Relaxed surfaces of Ag2CuPO4 (P1)

Miller indices refer to the conventional cell with roughly a = 5.0 Å, b = 5.0 Å, c = 5.4 Å, alpha = 63.4°, beta = 63.6°, gamma = 84.6°. A slab's termination, or an adsorbate's site, needn't be the most stable one. Unless it was free, the lattice is the bulk crystal's, which may come from another functional.

A (111) slab (12 Ag, 6 Cu, 24 O and 6 P atoms), relaxed in r2SCAN with the first 20 atoms held:
48
Lattice="6.6502 0 0 -0.0169 8.4506 0 0 0 25.2761" pbc="T T F"
Ag 3.341 0.488 10.825
Ag 0.008 4.713 10.825
Cu 5.946 0.367 10.94
Cu 2.613 4.592 10.94
O 4.631 3.703 11.282
O 1.298 7.929 11.282
O 6.058 1.8 12.168
O 2.724 6.026 12.168
P 4.845 2.752 12.481
P 1.511 6.977 12.481
O 3.578 1.925 12.745
O 0.244 6.15 12.745
Ag 1.45 2.961 12.789
Ag 4.767 7.186 12.789
O 5.269 3.517 13.744
O 1.935 7.742 13.744
Ag 0.018 0.962 14.451
Ag 3.334 5.187 14.451
Cu 2.622 0.841 14.565
Cu 5.939 5.066 14.565
Cu 0.646 5.56 7.434
O 1.974 4.361 7.501
O 5.999 6.855 7.487
O 3.018 2.154 7.711
Ag 0.247 0.337 7.921
Cu 3.341 0.442 8.121
O 0.5 2.405 8.11
O 3.646 7.115 8.244
P 1.887 3.055 8.293
P 5.014 6.527 8.694
O 4.955 5.053 8.947
Ag 4.998 2.508 9.218
Ag 1.719 6.615 9.429
O 2.174 3.21 9.806
O 5.542 7.289 9.939
O 4.562 8.369 14.73
O 1.352 4.146 14.878
O 6.116 6.618 15.694
O 1.556 1.81 15.855
P 4.901 7.56 16.044
P 1.491 3.332 16.226
Ag 1.57 6.898 16.253
O 3.724 6.643 16.426
O 2.84 3.639 16.916
Ag 4.96 4.392 16.927
O 5.32 0.082 17.132
Ag 4.045 1.791 17.061
O 0.329 3.649 17.133

A (111) slab (6 Ag, 3 Cu, 12 O and 3 P atoms), relaxed in r2SCAN with the first 8 atoms held:
24
Lattice="5.3715 0 0 1.2653 5.2311 0 0 0 24.5694" pbc="T T F"
Ag 2.925 2.327 10.825
Cu 1.411 4.451 10.94
O 4.971 1.356 11.282
O 5.586 3.654 12.168
P 5.587 2.111 12.481
O 1.648 1.626 12.745
Ag 3.412 4.544 12.789
O 4.724 1.973 13.744
Ag 5.142 0.879 7.251
O 3.075 4.627 7.272
Cu 3.18 2.778 7.61
O 2.166 1.526 8.505
P 3.646 5.21 8.6
O 5.14 4.876 8.738
Ag 5.451 2.662 9.315
O 2.88 4.746 9.834
Cu 3.042 1.671 14.61
O 2.555 3.773 14.724
Ag 5.832 4.833 14.697
O 1.803 0.813 15.751
P 3.033 4.488 16.068
O 4.477 4.056 16.342
Ag 5.851 2.362 16.604
O 2.022 4.202 17.134

A (111) slab (6 Ag, 3 Cu, 12 O and 3 P atoms), relaxed in r2SCAN with the first 8 atoms held:
24
Lattice="5.3715 0 0 1.2653 5.2311 0 0 0 24.5694" pbc="T T F"
Ag 2.925 2.327 10.825
Cu 1.411 4.451 10.94
O 4.971 1.356 11.282
O 5.586 3.654 12.168
P 5.587 2.111 12.481
O 1.648 1.626 12.745
Ag 3.412 4.544 12.789
O 4.724 1.973 13.744
Ag 5.127 0.901 7.247
O 3.062 4.644 7.265
Cu 3.153 2.795 7.604
O 2.151 1.539 8.506
P 3.634 5.223 8.594
O 5.13 4.892 8.73
Ag 5.433 2.677 9.315
O 2.872 4.751 9.828
Cu 3.028 1.695 14.607
O 2.558 3.77 14.741
Ag 5.877 4.91 14.69
O 1.802 0.809 15.745
P 3.076 4.488 16.071
O 4.538 4.078 16.287
Ag 5.928 2.401 16.674
O 2.122 4.176 17.18

A (1-10) slab (16 Ag, 8 Cu, 32 O and 8 P atoms), relaxed in r2SCAN with the first 24 atoms held:
64
Lattice="5.2169 0 0 1.7195 11.7451 0 0 0 27.0936" pbc="T T F"
O 1.036 0.374 11.821
O 1.896 6.247 11.821
P 2.554 0.174 12.032
Ag 0.439 2.743 11.963
P 3.413 6.046 12.032
Ag 1.299 8.616 11.963
O 3.742 4.607 12.456
O 4.602 10.479 12.456
Cu 3.2 2.94 13.129
Cu 4.059 8.813 13.129
O 3.023 1.061 13.243
O 3.882 6.934 13.243
Ag 5.214 0.003 13.85
Ag 6.073 5.876 13.85
O 1.157 3.496 14.088
O 2.017 9.369 14.088
O 4.081 3.314 15.146
O 4.941 9.186 15.146
Ag 3.483 5.682 15.288
Ag 4.343 11.555 15.288
P 5.598 3.113 15.357
P 6.458 8.986 15.357
O 0.71 1.674 15.782
O 1.57 7.546 15.782
O 1.42 4.308 7.342
Ag 1.568 6.361 7.46
O 1.647 8.44 7.489
Ag 4.779 0.356 7.641
O 5.278 10.427 7.622
O 0.929 1.893 7.73
P 0.647 3.334 8.213
O 4.36 3.653 8.307
P 5.768 9.111 8.297
Ag 4.164 5.923 8.486
O 4.566 8.193 8.539
Ag 3.771 11.738 8.793
O 1.189 3.376 9.71
O 6.316 9.524 9.735
Ag 3.429 2.894 10.28
Ag 3.635 8.861 10.466
Cu 1.263 4.963 10.62
Cu 1.854 10.965 10.6
O 3.33 0.533 10.759
O 4.193 6.443 10.794
Cu 0.173 0 16.495
Cu 1.02 5.875 16.505
O 0.847 3.99 16.567
O 1.711 9.864 16.563
Ag 2.969 2.883 17.079
Ag 3.83 8.664 17.052
O 3.372 0.524 17.404
O 4.186 6.338 17.444
O 1.063 0.355 18.42
O 1.863 6.258 18.433
Ag 5.565 2.518 18.55
Ag 1.242 8.454 18.566
P 2.571 0.279 18.718
P 3.364 6.156 18.755
O 4.689 10.671 19.344
O 3.723 4.821 19.44
Cu 4.094 8.999 19.543
Cu 3.232 3.116 19.575
O 2.948 1.359 19.776
O 3.739 7.262 19.787

A (101) slab (12 Ag, 6 Cu, 24 O and 6 P atoms), relaxed in r2SCAN with the first 18 atoms held:
48
Lattice="5.9351 0 0 -0.7476 8.4115 0 0 0 26.6431" pbc="T T F"
Ag 3.533 0.594 11.281
Ag 0.192 4.8 11.281
O 3.87 4.116 11.933
O 0.528 8.321 11.933
Ag 0.758 2.111 12.405
Ag 3.352 6.317 12.405
O 4.383 1.906 13.058
O 1.041 6.112 13.058
P 3.891 3.345 13.272
P 0.55 7.551 13.272
O 2.515 3.354 13.954
O 5.108 7.56 13.954
Cu 0.787 4.067 14.133
Cu 3.381 8.273 14.133
O 4.838 4.098 14.279
O 1.496 8.304 14.279
Ag 0.948 1.639 15.362
Ag 3.541 5.845 15.362
Ag 2.434 3.906 7.66
O 0.432 3.014 7.846
O 3.114 7.525 7.828
Ag 3.186 1.124 8.338
Ag 0.032 5.234 8.441
O 3.714 5.255 8.733
O 0.954 0.829 9.033
P 3.153 6.673 9.072
P 0.457 2.249 9.197
O 1.776 6.507 9.767
O 5.013 2.316 9.878
Cu 0.047 7.267 10.005
Cu 3.292 3.004 10.117
O 1.404 3.052 10.207
O 4.079 7.271 10.2
O 4.656 0.908 16.017
O 1.322 5.117 16.102
Ag 0.416 7.207 16.345
Ag 4.07 3.074 16.381
O 1.783 2.873 17.143
O 4.118 7.155 17.28
P 4.717 0.27 17.433
P 1.333 4.312 17.432
Cu 1.678 0.861 18.053
O -0.011 4.389 18.148
Cu 4.184 4.85 18.167
O 3.456 0.637 18.254
O 5.837 0.891 18.274
O 2.363 4.941 18.439
Ag 1.664 6.986 18.829

A (112) slab (8 Ag, 4 Cu, 16 O and 4 P atoms), relaxed in r2SCAN with the first 12 atoms held:
32
Lattice="5.9351 0 0 0.0081 6.6502 0 0 0 24.3873" pbc="T T F"
P 1.297 4.86 11.311
Ag 0.94 1.466 11.427
Ag 4.1 3.353 11.383
Cu 4.128 5.958 11.547
O 2.244 6.072 11.644
O 5.856 5.286 11.844
O 1.789 3.592 12.025
O 4.617 1.326 12.362
P 4.639 1.539 13.892
Ag 1.506 0.033 13.964
Ag 4.289 4.795 14.008
Cu 1.535 2.637 14.128
O 4.009 0.541 7.634
O 5.737 2.356 8.391
Ag 2.455 6.072 8.616
P 4.586 1.376 8.785
Cu 1.602 2.265 8.91
Ag 4.926 4.707 8.992
O 3.431 2.324 9.328
O 1.281 4.666 9.775
O 5.11 0.429 9.884
O 5.605 2.729 14.273
O 3.283 2.058 14.409
O 5.066 0.278 14.655
O 1.963 4.661 14.958
Ag 4.686 3.202 16.468
P 1.938 4.81 16.499
Ag 2.083 1.401 16.561
Cu 4.751 5.755 16.722
O 2.898 5.991 16.903
O 0.535 5.17 17.012
O 2.444 3.518 17.168
